Relaxed structures from a DFT study of these cases:
- (1,3-cyclohexadiene)(p-cymene)ruthenium adsorbed on β-Si3N4(0001) with 6.0 OH and 6.0 NH per nm²
- the reaction O-H* + Ru(cymene)(chd) → O-Ru(cymene)(chd·H)* (Ru(cymene)(chd) = (1,3-cyclohexadiene)(p-cymene)ruthenium) on β-Si3N4(0001) with 6.0 OH and 6.0 NH per nm²
- the reaction O-H* + Ru(cymene)(chd) → O-Ru(chd)(cymene·H)* (Ru(cymene)(chd) = (1,3-cyclohexadiene)(p-cymene)ruthenium) on β-Si3N4(0001) with 6.0 OH and 6.0 NH per nm²
- the reaction Ru(cymene)(chd) → Ru(cymene)* + chd (Ru(cymene)(chd) = (1,3-cyclohexadiene)(p-cymene)ruthenium) on β-Si3N4(0001) with 6.0 OH and 6.0 NH per nm²

They can include metastable forms and reference structures, such as a clean host or a free molecule. Learned potentials proposed many of the starting structures, and made any amorphous part.

A slab (C16H58N60O9RuSi45), relaxed in r2SCAN+rVV10 with the first 60 atoms held:
189
Lattice="13.1581 0 0 -6.5791 11.3953 0 0 0 30" pbc="T T F"
H 10.907 0.976 6
H 6.859 1.361 6
H 1.971 1.461 6
H 4.328 4.775 6
H 0.28 5.159 6
H 8.55 5.26 6
H -2.251 8.573 6
H 6.859 8.958 6
H 1.971 9.058 6
H 4.546 1.866 6.36
H -0.657 2.727 6.36
H 9.268 3.005 6.359
H -2.033 5.664 6.36
H 5.922 6.525 6.36
H 2.69 6.803 6.359
H 4.546 9.463 6.36
H -0.657 10.323 6.36
H -3.89 10.602 6.359
N 8.772 0 7.197
Si 10.487 0.212 7.197
Si 7.731 1.378 7.197
Si 1.52 2.207 7.197
N -0.203 2.392 7.197
N 4.609 2.426 7.197
N 8.752 2.779 7.197
N 2.193 3.798 7.197
Si 3.908 4.011 7.197
Si 1.152 5.177 7.197
Si 8.099 6.006 7.197
N -1.97 6.225 7.197
N 6.376 6.19 7.197
N 2.173 6.577 7.197
N -4.386 7.597 7.197
Si -2.672 7.809 7.197
Si 7.731 8.975 7.197
Si 1.52 9.804 7.197
N -0.203 9.989 7.197
N 4.609 10.023 7.197
N -4.406 10.375 7.197
N 4.386 0 8.649
N 10.985 1.02 8.649
N 1.97 1.372 8.649
N 6.782 1.406 8.649
Si 5.059 1.591 8.649
Si -1.152 2.42 8.649
Si 9.251 3.586 8.649
N -2.193 3.798 8.649
N 4.406 4.818 8.649
N 0.203 5.205 8.649
N 8.549 5.171 8.649
Si -1.52 5.39 8.649
Si 5.427 6.218 8.649
Si 2.672 7.384 8.649
N 4.386 7.597 8.649
N -2.173 8.617 8.649
N 1.97 8.969 8.649
N 6.782 9.003 8.649
Si 5.059 9.188 8.649
Si -1.152 10.017 8.649
Si -3.908 11.183 8.649
N 8.771 -0.001 10.118
Si 10.491 0.199 10.099
Si 7.74 1.391 10.097
Si 1.51 2.213 10.098
N -0.218 2.391 10.101
N 4.614 2.414 10.096
N 8.769 2.789 10.099
N 2.192 3.804 10.12
Si 3.912 4 10.094
Si 1.159 5.193 10.099
Si 8.086 6.006 10.099
N -1.967 6.204 10.101
N 6.359 6.195 10.099
N 2.185 6.592 10.101
N -4.383 7.594 10.119
Si -2.664 7.795 10.102
Si 7.738 8.982 10.098
Si 1.5 9.807 10.098
N -0.224 9.994 10.102
N 4.614 10.007 10.102
N -4.399 10.388 10.099
N 1.975 1.395 11.547
N 6.797 1.431 11.545
N 4.415 4.803 11.541
N 8.522 5.167 11.549
N 1.938 8.974 11.55
N 6.792 8.985 11.541
N 10.989 0.995 11.553
Si 5.077 1.589 11.556
Si -1.156 2.395 11.57
Si 9.249 3.599 11.564
N 0.217 5.232 11.55
Si -1.506 5.385 11.567
Si 5.416 6.213 11.56
Si 2.662 7.407 11.563
N -2.164 8.59 11.554
Si 5.081 9.186 11.565
Si -1.174 10.004 11.567
Si -3.92 11.198 11.565
N 4.383 0.006 11.658
N -2.186 3.791 11.671
N 4.381 7.601 11.668
N -4.443 10.318 12.92
Si 10.464 0.224 13.018
Si 7.726 1.358 13.012
Si 1.555 2.218 13.006
N -0.145 2.396 12.964
N 4.576 2.456 12.963
N 8.756 2.73 12.97
Si 3.892 4.031 13.001
Si 1.145 5.167 13.015
Si 8.115 6.006 13.018
N -2.019 6.244 12.968
N 6.407 6.211 12.973
N 2.175 6.541 12.974
Si -2.696 7.83 13.03
Si 7.73 8.948 13.011
Si 1.528 9.815 13.015
N -0.175 10.016 12.972
N 4.578 10.05 12.976
N 8.766 7.585 13.15
N 2.185 11.393 13.132
N 2.194 3.815 13.15
H 4.088 1.829 13.602
H 9.525 2.635 13.632
H -2.487 5.622 13.629
H 2.952 6.441 13.627
H 6.117 6.943 13.623
H 4.115 9.427 13.639
H -0.485 10.725 13.636
H -0.5 3.046 13.662
H -4.021 10.628 13.787
O 2.181 1.337 14.235
H 6.01 1.966 14.21
H 8.446 4.218 14.233
H 5.273 5.223 14.201
H -0.573 5.761 14.23
H 1.872 8.03 14.222
H -1.301 8.977 14.249
O 10.836 1.097 14.345
O 6.739 1.33 14.314
O 4.361 4.896 14.308
O 0.17 5.139 14.326
O 8.628 5.169 14.322
O -2.208 8.65 14.35
O 6.756 8.912 14.325
O 2.051 8.981 14.32
H 6.039 9.562 14.253
H 11.766 1.266 14.54
H 1.999 1.58 15.164
H 0.416 0.236 15.515
H -0.029 2.787 15.658
H 3.426 3.139 15.84
H 2.006 4.941 16.318
C 0.122 0.757 16.422
H 4.139 0.805 16.418
C -0.211 2.156 16.527
H 10.82 2.226 16.82
C 3.282 2.756 16.843
H 4.344 5.56 16.904
H 3.253 6.938 17.109
C 3.69 1.44 17.175
C -1.43 2.552 17.342
H -1.489 3.641 17.41
C 2.288 5.013 17.375
C 3.502 5.942 17.483
C 0.111 0.086 17.678
Ru 1.526 1.688 17.717
H 0.766 6.507 17.677
C 2.682 3.619 17.803
H 7.013 10.45 17.769
H -2.65 10.289 18.003
H 0.263 4.874 18.139
C 1.098 5.576 18.14
C 3.526 0.944 18.491
H 3.816 6.041 18.525
C 11.813 1.918 18.733
C -0.198 0.931 18.788
C -2.603 10.96 18.861
H 10.872 1.416 18.996
C 2.492 3.123 19.108
H 1.358 5.804 19.177
H -1.569 10.978 19.216
C 2.892 1.792 19.431
H -1.183 2.685 19.495
H -3.222 10.545 19.658
H -0.007 0.51 19.773
H 2.001 3.727 19.858
H 2.68 1.406 20.422

A slab (C16H58N60O9RuSi45), relaxed in r2SCAN+rVV10 with the first 60 atoms held:
189
Lattice="13.1581 0 0 -6.5791 11.3953 0 0 0 30" pbc="T T F"
H 10.907 0.976 6
H 6.859 1.361 6
H 1.971 1.461 6
H 4.328 4.775 6
H 0.28 5.159 6
H 8.55 5.26 6
H -2.251 8.573 6
H 6.859 8.958 6
H 1.971 9.058 6
H 4.546 1.866 6.36
H -0.657 2.727 6.36
H 9.268 3.005 6.359
H -2.033 5.664 6.36
H 5.922 6.525 6.36
H 2.69 6.803 6.359
H 4.546 9.463 6.36
H -0.657 10.323 6.36
H -3.89 10.602 6.359
N 8.772 0 7.197
Si 10.487 0.212 7.197
Si 7.731 1.378 7.197
Si 1.52 2.207 7.197
N -0.203 2.392 7.197
N 4.609 2.426 7.197
N 8.752 2.779 7.197
N 2.193 3.798 7.197
Si 3.908 4.011 7.197
Si 1.152 5.177 7.197
Si 8.099 6.006 7.197
N -1.97 6.225 7.197
N 6.376 6.19 7.197
N 2.173 6.577 7.197
N -4.386 7.597 7.197
Si -2.672 7.809 7.197
Si 7.731 8.975 7.197
Si 1.52 9.804 7.197
N -0.203 9.989 7.197
N 4.609 10.023 7.197
N -4.406 10.375 7.197
N 4.386 0 8.649
N 10.985 1.02 8.649
N 1.97 1.372 8.649
N 6.782 1.406 8.649
Si 5.059 1.591 8.649
Si -1.152 2.42 8.649
Si 9.251 3.586 8.649
N -2.193 3.798 8.649
N 4.406 4.818 8.649
N 0.203 5.205 8.649
N 8.549 5.171 8.649
Si -1.52 5.39 8.649
Si 5.427 6.218 8.649
Si 2.672 7.384 8.649
N 4.386 7.597 8.649
N -2.173 8.617 8.649
N 1.97 8.969 8.649
N 6.782 9.003 8.649
Si 5.059 9.188 8.649
Si -1.152 10.017 8.649
Si -3.908 11.183 8.649
N 8.773 -0.001 10.117
Si 10.493 0.198 10.097
Si 7.74 1.389 10.099
Si 1.504 2.21 10.095
N -0.22 2.4 10.097
N 4.616 2.408 10.103
N 8.764 2.791 10.099
N 2.193 3.798 10.119
Si 3.914 3.996 10.1
Si 1.161 5.189 10.098
Si 8.083 6.008 10.098
N -1.965 6.209 10.099
N 6.357 6.194 10.101
N 2.186 6.59 10.1
N -4.386 7.597 10.121
Si -2.665 7.797 10.099
Si 7.741 8.988 10.097
Si 1.504 9.806 10.099
N -0.222 9.994 10.102
N 4.613 10.004 10.1
N -4.391 10.388 10.101
N 11.001 0.994 11.546
N 1.939 1.374 11.544
N 0.22 5.229 11.549
N 8.52 5.175 11.549
N 1.943 8.973 11.55
N 6.799 9.022 11.548
N 6.804 1.424 11.554
Si 5.083 1.59 11.571
Si -1.167 2.409 11.557
Si 9.244 3.607 11.56
N 4.41 4.793 11.551
Si -1.5 5.386 11.561
Si 5.412 6.2 11.565
Si 2.664 7.403 11.564
N -2.162 8.592 11.552
Si 5.078 9.181 11.563
Si -1.163 10.004 11.569
Si -3.912 11.202 11.565
N 4.387 0.001 11.667
N -2.194 3.801 11.655
N 4.385 7.595 11.664
Si 10.478 0.221 13.014
Si 7.742 1.361 13.017
Si 1.53 2.218 13.006
N -0.173 2.431 12.962
N 4.577 2.452 12.968
N 8.765 2.737 12.967
Si 3.89 4.016 13.02
Si 1.152 5.159 13.017
Si 8.113 6.013 13.017
N -2.015 6.239 12.968
N 6.41 6.213 12.97
N 2.178 6.533 12.971
Si -2.69 7.815 13.015
Si 7.73 8.953 13.013
Si 1.539 9.817 13.017
N -0.165 10.016 12.976
N 4.575 10.038 12.972
N -4.402 10.326 12.967
N 8.783 -0.001 13.13
N 2.19 3.798 13.146
N 8.77 7.594 13.148
H 9.535 2.646 13.629
H -0.471 3.149 13.622
H -2.481 5.617 13.628
H 2.948 6.44 13.633
H 6.097 6.915 13.639
H 4.098 9.42 13.629
H -3.644 10.243 13.645
H 4.197 1.839 13.688
H -0.473 10.714 13.655
H 11.855 1.42 14.211
H 8.451 4.233 14.246
H -0.562 5.762 14.235
H 6.015 9.551 14.232
H 1.856 0.43 14.253
O 10.946 1.091 14.314
O 2.022 1.383 14.308
O 4.33 4.889 14.33
O 0.167 5.125 14.319
H 5.256 5.174 14.287
O 8.638 5.183 14.321
H 1.873 8.04 14.253
O -2.234 8.672 14.327
O 6.75 8.921 14.32
H -1.324 9.002 14.254
O 2.07 8.988 14.32
O 6.824 1.291 14.354
H 6.096 1.918 14.438
H -2.417 11.377 14.941
C 4.522 0.293 15.918
H 3.605 2.239 15.949
H 0.616 0.401 16.413
H 1.544 2.869 16.383
C 4.276 1.584 16.498
H -0.175 2.475 16.513
H -5.189 9.436 16.457
H -1.253 9.731 16.525
H 6.071 2.793 16.607
C -1.396 10.774 16.789
C 0.667 2.955 17.023
H 0.417 4.012 17.125
C 1.137 0.029 17.286
C 5.36 2.294 17.284
C -4.984 10.082 17.303
H -3.649 7.761 17.456
Ru -3.231 11.393 17.646
H 7.157 1.25 17.942
H 4.897 3.093 17.869
C -1.109 11.321 18.079
C 6.091 1.304 18.198
C 1.412 0.911 18.361
C 0.904 2.335 18.395
C -4.287 9.565 18.427
C -3.835 8.138 18.463
H 11.995 1.789 18.76
H -0.784 10.608 18.835
H 1.671 2.927 18.907
H 8.557 7.505 18.922
H -2.922 8.03 19.049
H 6.039 1.633 19.239
C -0.379 2.385 19.233
H -0.74 3.412 19.318
C 2.155 0.419 19.462
C -3.987 10.459 19.481
H -0.218 1.992 20.238
H 2.399 1.081 20.284
H -3.377 10.112 20.307

A slab (C16H58N60O9RuSi45), relaxed in r2SCAN+rVV10 with the first 60 atoms held:
189
Lattice="13.1581 0 0 -6.5791 11.3953 0 0 0 30" pbc="T T F"
H 10.907 0.976 6
H 6.859 1.361 6
H 1.971 1.461 6
H 4.328 4.775 6
H 0.28 5.159 6
H 8.55 5.26 6
H -2.251 8.573 6
H 6.859 8.958 6
H 1.971 9.058 6
H 4.546 1.866 6.36
H -0.657 2.727 6.36
H 9.268 3.005 6.359
H -2.033 5.664 6.36
H 5.922 6.525 6.36
H 2.69 6.803 6.359
H 4.546 9.463 6.36
H -0.657 10.323 6.36
H -3.89 10.602 6.359
N 8.772 0 7.197
Si 10.487 0.212 7.197
Si 7.731 1.378 7.197
Si 1.52 2.207 7.197
N -0.203 2.392 7.197
N 4.609 2.426 7.197
N 8.752 2.779 7.197
N 2.193 3.798 7.197
Si 3.908 4.011 7.197
Si 1.152 5.177 7.197
Si 8.099 6.006 7.197
N -1.97 6.225 7.197
N 6.376 6.19 7.197
N 2.173 6.577 7.197
N -4.386 7.597 7.197
Si -2.672 7.809 7.197
Si 7.731 8.975 7.197
Si 1.52 9.804 7.197
N -0.203 9.989 7.197
N 4.609 10.023 7.197
N -4.406 10.375 7.197
N 4.386 0 8.649
N 10.985 1.02 8.649
N 1.97 1.372 8.649
N 6.782 1.406 8.649
Si 5.059 1.591 8.649
Si -1.152 2.42 8.649
Si 9.251 3.586 8.649
N -2.193 3.798 8.649
N 4.406 4.818 8.649
N 0.203 5.205 8.649
N 8.549 5.171 8.649
Si -1.52 5.39 8.649
Si 5.427 6.218 8.649
Si 2.672 7.384 8.649
N 4.386 7.597 8.649
N -2.173 8.617 8.649
N 1.97 8.969 8.649
N 6.782 9.003 8.649
Si 5.059 9.188 8.649
Si -1.152 10.017 8.649
Si -3.908 11.183 8.649
N 8.773 -0.001 10.118
Si 10.493 0.198 10.098
Si 7.741 1.39 10.096
Si 1.503 2.209 10.099
N -0.222 2.4 10.101
N 4.614 2.409 10.1
N 8.764 2.793 10.102
N 2.192 3.798 10.12
Si 3.913 3.996 10.099
Si 1.16 5.189 10.099
Si 8.084 6.009 10.097
N -1.967 6.207 10.1
N 6.358 6.195 10.101
N 2.186 6.589 10.1
N -4.386 7.598 10.118
Si -2.666 7.796 10.097
Si 7.74 8.989 10.098
Si 1.505 9.806 10.098
N -0.22 9.994 10.099
N 4.613 10.004 10.099
N -4.392 10.389 10.101
N 10.997 0.994 11.548
N 1.94 1.377 11.55
N 6.8 1.419 11.544
N 8.524 5.179 11.549
N -2.162 8.594 11.547
N 1.943 8.971 11.549
N 6.799 9.026 11.548
Si 5.081 1.589 11.565
Si -1.168 2.408 11.564
Si 9.237 3.605 11.571
N 4.412 4.794 11.55
N 0.218 5.226 11.55
Si -1.503 5.386 11.565
Si 5.414 6.2 11.565
Si 2.664 7.401 11.564
Si 5.078 9.181 11.562
Si -1.163 10.004 11.563
Si -3.913 11.204 11.565
N 4.387 0.001 11.664
N 10.96 3.8 11.669
N 4.386 7.594 11.664
Si 10.472 0.22 13.013
Si 7.729 1.354 13.011
Si 1.535 2.218 13.017
N -0.17 2.423 12.969
N 4.568 2.45 12.963
N 8.736 2.737 12.97
Si 3.888 4.018 13.017
Si 1.148 5.157 13.018
Si 8.117 6.023 13.01
N -2.009 6.248 12.971
N 6.412 6.211 12.973
N 2.174 6.533 12.971
Si -2.688 7.825 13.014
Si 7.731 8.961 13.014
Si 1.537 9.813 13.016
N -0.167 10.012 12.97
N 4.566 10.036 12.966
N -4.402 10.336 12.971
N 2.19 3.799 13.147
N -4.385 7.605 13.132
N 2.196 11.392 13.139
H -0.475 3.136 13.633
H -2.471 5.629 13.637
H 2.943 6.441 13.635
H 6.107 6.924 13.636
H 4.1 9.416 13.629
H -3.634 10.245 13.636
H -0.468 10.733 13.628
H 4.158 1.828 13.658
H 9.469 2.693 13.676
H 1.861 0.436 14.246
H 11.864 1.4 14.212
H -1.318 9.007 14.242
H 6.02 9.554 14.244
O 10.955 1.072 14.316
O 6.748 1.259 14.307
O 2.041 1.387 14.325
O 4.343 4.884 14.326
O 0.168 5.118 14.323
H 5.263 5.186 14.257
O 8.666 5.241 14.331
H -0.558 5.759 14.252
H 1.866 8.037 14.254
O -2.234 8.693 14.319
O 6.75 8.917 14.318
O 2.06 8.986 14.324
H 6.087 1.959 14.377
H 8.381 4.322 14.427
H 10.687 3.651 15.373
H 4.748 0.505 15.903
H 4.281 2.208 16.11
C 10.539 3.548 16.455
C 4.353 1.239 16.612
H 9.842 0.899 16.707
H 11.337 2.907 16.83
C 9.192 2.969 16.776
H 3.34 0.936 16.883
C 8.999 1.56 16.857
H -2.507 4.54 16.893
H 8.177 4.888 16.918
C 8.059 3.812 16.967
C 7.743 1.023 17.222
C 6.812 3.257 17.337
H 1.081 11.347 17.354
C 6.62 1.851 17.482
H 5.988 3.923 17.575
C 5.255 1.317 17.849
H -0.961 10.568 17.888
H 4.813 2.049 18.535
C -1.274 11.368 18.564
Ru 8.314 2.503 18.758
H -2.263 11.103 18.941
H 6.002 0.005 19.404
H 10.827 2.292 20.075
H 9.321 0.262 20.152
C 9.768 2.358 20.303
H 9.619 4.549 20.253
C 8.889 1.229 20.404
C 9.099 3.609 20.407
H 7.118 4.428 20.449
C 7.679 3.503 20.566
H 6.033 2.348 21.28
H 7.188 0.352 21.381
C 7.862 1.201 21.522
C 7.08 2.519 21.549
H 8.368 1.029 22.48
H 7.069 2.949 22.56

A slab (C16H58N60O9RuSi45), relaxed in r2SCAN+rVV10 with the first 60 atoms held:
189
Lattice="13.1581 0 0 -6.5791 11.3953 0 0 0 30" pbc="T T F"
H 10.907 0.976 6
H 6.859 1.361 6
H 1.971 1.461 6
H 4.328 4.775 6
H 0.28 5.159 6
H 8.55 5.26 6
H -2.251 8.573 6
H 6.859 8.958 6
H 1.971 9.058 6
H 4.546 1.866 6.36
H -0.657 2.727 6.36
H 9.268 3.005 6.359
H -2.033 5.664 6.36
H 5.922 6.525 6.36
H 2.69 6.803 6.359
H 4.546 9.463 6.36
H -0.657 10.323 6.36
H -3.89 10.602 6.359
N 8.772 0 7.197
Si 10.487 0.212 7.197
Si 7.731 1.378 7.197
Si 1.52 2.207 7.197
N -0.203 2.392 7.197
N 4.609 2.426 7.197
N 8.752 2.779 7.197
N 2.193 3.798 7.197
Si 3.908 4.011 7.197
Si 1.152 5.177 7.197
Si 8.099 6.006 7.197
N -1.97 6.225 7.197
N 6.376 6.19 7.197
N 2.173 6.577 7.197
N -4.386 7.597 7.197
Si -2.672 7.809 7.197
Si 7.731 8.975 7.197
Si 1.52 9.804 7.197
N -0.203 9.989 7.197
N 4.609 10.023 7.197
N -4.406 10.375 7.197
N 4.386 0 8.649
N 10.985 1.02 8.649
N 1.97 1.372 8.649
N 6.782 1.406 8.649
Si 5.059 1.591 8.649
Si -1.152 2.42 8.649
Si 9.251 3.586 8.649
N -2.193 3.798 8.649
N 4.406 4.818 8.649
N 0.203 5.205 8.649
N 8.549 5.171 8.649
Si -1.52 5.39 8.649
Si 5.427 6.218 8.649
Si 2.672 7.384 8.649
N 4.386 7.597 8.649
N -2.173 8.617 8.649
N 1.97 8.969 8.649
N 6.782 9.003 8.649
Si 5.059 9.188 8.649
Si -1.152 10.017 8.649
Si -3.908 11.183 8.649
N 8.771 -0.001 10.12
Si 10.491 0.198 10.097
Si 7.738 1.389 10.098
Si 1.51 2.212 10.101
N -0.217 2.395 10.103
N 4.611 2.411 10.098
N 8.768 2.787 10.097
N 2.193 3.803 10.121
Si 3.914 4 10.098
Si 1.163 5.194 10.094
Si 8.085 6.005 10.098
N -1.968 6.205 10.098
N 6.358 6.19 10.1
N 2.189 6.593 10.101
N -4.382 7.592 10.112
Si -2.665 7.796 10.099
Si 7.739 8.978 10.096
Si 1.501 9.807 10.099
N -0.224 9.997 10.102
N 4.619 10.008 10.102
N -4.402 10.388 10.1
N 10.983 1.005 11.544
N 6.792 1.43 11.547
N 4.412 4.799 11.55
N 0.218 5.234 11.541
N 8.521 5.163 11.545
N 6.798 8.972 11.538
N 1.961 1.39 11.558
Si 5.07 1.584 11.559
Si -1.161 2.399 11.566
Si 9.247 3.597 11.56
Si -1.505 5.386 11.56
Si 5.416 6.21 11.564
Si 2.671 7.414 11.562
N -2.161 8.588 11.551
N 1.94 8.976 11.551
Si 5.088 9.191 11.57
Si -1.172 10.004 11.568
Si -3.93 11.193 11.571
N 4.375 0 11.664
N -2.188 3.795 11.669
N 4.389 7.603 11.667
N -4.458 10.313 12.931
Si 10.459 0.228 13.009
Si 7.722 1.361 13.014
Si 1.544 2.216 13.018
N -0.164 2.412 12.987
N 4.56 2.448 12.965
N 8.754 2.733 12.969
Si 3.885 4.026 13.011
Si 1.152 5.179 12.998
Si 8.115 5.998 13.013
N -2.011 6.24 12.97
N 6.409 6.2 12.976
N 2.184 6.544 12.966
Si -2.693 7.826 13.022
Si 7.729 8.929 13.005
Si 1.537 9.814 13.022
N -0.17 10.016 12.97
N 4.589 10.077 12.953
N 8.762 0.004 13.146
N 2.182 3.815 13.148
N 8.775 7.57 13.122
H 4.094 1.822 13.621
H 9.533 2.616 13.618
H -0.468 3.158 13.613
H -2.5 5.62 13.617
H 2.951 6.454 13.631
H 6.107 6.915 13.638
H -0.484 10.717 13.64
H 4.319 9.469 13.721
H -3.974 10.576 13.78
H -0.604 5.78 14.143
H 6.003 1.973 14.207
H 8.465 4.205 14.204
H 5.262 5.193 14.242
O 10.872 1.139 14.305
O 2.145 1.345 14.267
O 6.737 1.344 14.318
H 11.793 1.44 14.257
O 4.347 4.874 14.331
O 0.15 5.172 14.287
O 8.637 5.157 14.315
H 1.857 8.042 14.258
O -2.223 8.652 14.344
O 6.777 8.808 14.327
H -1.312 8.975 14.262
O 2.042 8.991 14.336
H 6.407 9.629 14.671
H -0.06 0.173 15.225
H 1.811 1.479 15.173
H 0.922 3.541 15.646
H -1.403 3.427 15.781
H -4.405 10.697 16.037
C 6.593 11.261 16.269
H 5.286 9.536 16.404
H -2.64 5.445 16.486
H 4.465 11.08 16.499
H 3.157 3.041 16.595
H -0.894 5.716 16.649
C 1.006 3.265 16.687
C -5.259 10.833 16.692
H 9.574 3.076 16.808
C 5.364 10.552 16.82
C -1.501 3.632 16.854
C -1.74 5.137 17.023
C 2.281 2.994 17.234
H 10.655 1.757 17.282
C 10.473 2.827 17.376
C -0.18 3.255 17.482
Ru 0.883 1.274 17.684
H -1.876 5.382 18.079
C -5.154 10.647 18.097
C 5.452 10.476 18.347
H 10.266 3.057 18.424
H 4.426 1.911 18.455
C 2.417 2.648 18.6
H -4.207 10.413 18.57
H 5.268 9.453 18.702
C -0.042 2.929 18.844
C 6.807 10.955 18.818
H 4.681 11.102 18.805
C 3.758 2.352 19.195
C 1.236 2.603 19.384
H -0.916 2.863 19.479
H 4.225 3.271 19.561
H -6.247 11.032 19.899
H 3.672 1.663 20.036
H 1.306 2.285 20.418

A slab (C16H58N60O9RuSi45), relaxed in r2SCAN+rVV10 with the first 60 atoms held:
189
Lattice="13.1581 0 0 -6.5791 11.3953 0 0 0 30" pbc="T T F"
H 10.907 0.976 6
H 6.859 1.361 6
H 1.971 1.461 6
H 4.328 4.775 6
H 0.28 5.159 6
H 8.55 5.26 6
H -2.251 8.573 6
H 6.859 8.958 6
H 1.971 9.058 6
H 4.546 1.866 6.36
H -0.657 2.727 6.36
H 9.268 3.005 6.359
H -2.033 5.664 6.36
H 5.922 6.525 6.36
H 2.69 6.803 6.359
H 4.546 9.463 6.36
H -0.657 10.323 6.36
H -3.89 10.602 6.359
N 8.772 0 7.197
Si 10.487 0.212 7.197
Si 7.731 1.378 7.197
Si 1.52 2.207 7.197
N -0.203 2.392 7.197
N 4.609 2.426 7.197
N 8.752 2.779 7.197
N 2.193 3.798 7.197
Si 3.908 4.011 7.197
Si 1.152 5.177 7.197
Si 8.099 6.006 7.197
N -1.97 6.225 7.197
N 6.376 6.19 7.197
N 2.173 6.577 7.197
N -4.386 7.597 7.197
Si -2.672 7.809 7.197
Si 7.731 8.975 7.197
Si 1.52 9.804 7.197
N -0.203 9.989 7.197
N 4.609 10.023 7.197
N -4.406 10.375 7.197
N 4.386 0 8.649
N 10.985 1.02 8.649
N 1.97 1.372 8.649
N 6.782 1.406 8.649
Si 5.059 1.591 8.649
Si -1.152 2.42 8.649
Si 9.251 3.586 8.649
N -2.193 3.798 8.649
N 4.406 4.818 8.649
N 0.203 5.205 8.649
N 8.549 5.171 8.649
Si -1.52 5.39 8.649
Si 5.427 6.218 8.649
Si 2.672 7.384 8.649
N 4.386 7.597 8.649
N -2.173 8.617 8.649
N 1.97 8.969 8.649
N 6.782 9.003 8.649
Si 5.059 9.188 8.649
Si -1.152 10.017 8.649
Si -3.908 11.183 8.649
N 8.772 0 10.121
Si 10.493 0.2 10.099
Si 7.741 1.391 10.096
Si 1.504 2.209 10.099
N -0.222 2.397 10.102
N 4.612 2.407 10.1
N 8.767 2.791 10.101
N 2.193 3.798 10.118
Si 3.913 3.996 10.097
Si 1.16 5.188 10.1
Si 8.084 6.008 10.096
N -1.963 6.206 10.103
N 6.359 6.197 10.097
N 2.186 6.589 10.099
N -4.386 7.597 10.119
Si -2.665 7.794 10.1
Si 7.741 8.988 10.098
Si 1.503 9.807 10.098
N -0.222 9.993 10.101
N 4.614 10.007 10.099
N -4.393 10.389 10.1
N 6.797 1.425 11.545
N 4.421 4.791 11.547
N 8.519 5.173 11.544
N 1.942 8.973 11.549
N 6.8 9.027 11.549
N 10.996 0.994 11.552
N 1.941 1.376 11.551
Si 5.077 1.584 11.561
Si -1.164 2.407 11.569
Si 9.246 3.605 11.566
N 0.225 5.225 11.555
Si -1.497 5.388 11.572
Si 5.413 6.205 11.558
Si 2.667 7.406 11.559
N -2.169 8.591 11.551
Si 5.08 9.184 11.56
Si -1.168 9.998 11.565
Si -3.917 11.201 11.565
N -2.192 3.8 11.667
N 4.387 7.599 11.653
N -2.195 11.393 11.664
Si 10.467 0.217 13.014
Si 7.728 1.356 13.01
Si 1.537 2.221 13.019
N -0.167 2.421 12.977
N 4.571 2.44 12.971
N 8.754 2.728 12.967
Si 3.897 4.019 13.014
Si 1.164 5.164 13.018
Si 8.11 6.015 13.007
N -2.002 6.25 12.971
N 6.407 6.225 12.963
N 2.191 6.537 12.966
Si -2.69 7.815 13.021
Si 7.73 8.955 13.018
Si 1.533 9.811 13.018
N -0.17 10.011 12.97
N 4.563 10.035 12.966
N -4.403 10.331 12.972
N 2.202 3.799 13.133
N 8.769 7.595 13.145
N 2.189 11.392 13.15
H 4.091 1.821 13.625
H 2.959 6.448 13.63
H 6.107 6.94 13.626
H 4.098 9.412 13.626
H -3.632 10.238 13.634
H -0.48 10.716 13.638
H 9.508 2.65 13.65
H -0.475 3.119 13.656
H -2.392 5.636 13.686
H 11.834 1.404 14.246
H 6 1.947 14.213
H 5.276 5.212 14.221
H 6.018 9.557 14.241
H 1.872 0.444 14.253
O 10.926 1.068 14.326
O 6.739 1.321 14.309
O 2.067 1.392 14.321
H 8.431 4.231 14.268
O 4.365 4.886 14.316
O 8.608 5.182 14.31
H 1.871 8.036 14.257
O -2.248 8.689 14.328
O 6.746 8.918 14.32
H -1.324 8.979 14.28
O 2.058 8.986 14.326
O 0.246 5.112 14.355
H -0.486 5.738 14.413
H 10.815 3.784 14.88
C -2.009 4.049 15.881
H -3.112 5.885 16.073
H 8.338 1.384 16.224
H -0.985 2.147 16.329
H 7.245 3.609 16.353
H 7.801 6.162 16.493
C -2.378 5.256 16.567
H 6.151 5.535 16.635
C -1.245 3.142 16.673
H -0.68 6.581 16.741
C 8.46 1.987 17.116
H 3.541 11.283 17.09
C 7.824 3.254 17.196
C 6.939 6.089 17.154
H 6.557 7.094 17.338
C -1.35 6.001 17.394
Ru 10.028 3.48 17.57
C -1.012 3.602 18.007
H 0.528 5.101 18.045
H -1.866 6.734 18.018
C 9.86 0.13 18.122
C 9.219 1.481 18.202
C 7.987 4.081 18.335
C -0.547 5.021 18.258
C 7.297 5.419 18.477
H 2.598 10.752 18.485
H 10.766 0.087 18.728
H -0.612 2.862 18.699
H 5.34 4.562 18.855
H 7.993 6.075 19.012
C 9.399 2.323 19.325
C 6.045 5.239 19.344
H -0.669 5.256 19.318
C 8.792 3.608 19.402
H 5.543 6.196 19.496
H 10.05 1.997 20.128
H 8.95 4.232 20.273
H 6.291 4.82 20.32
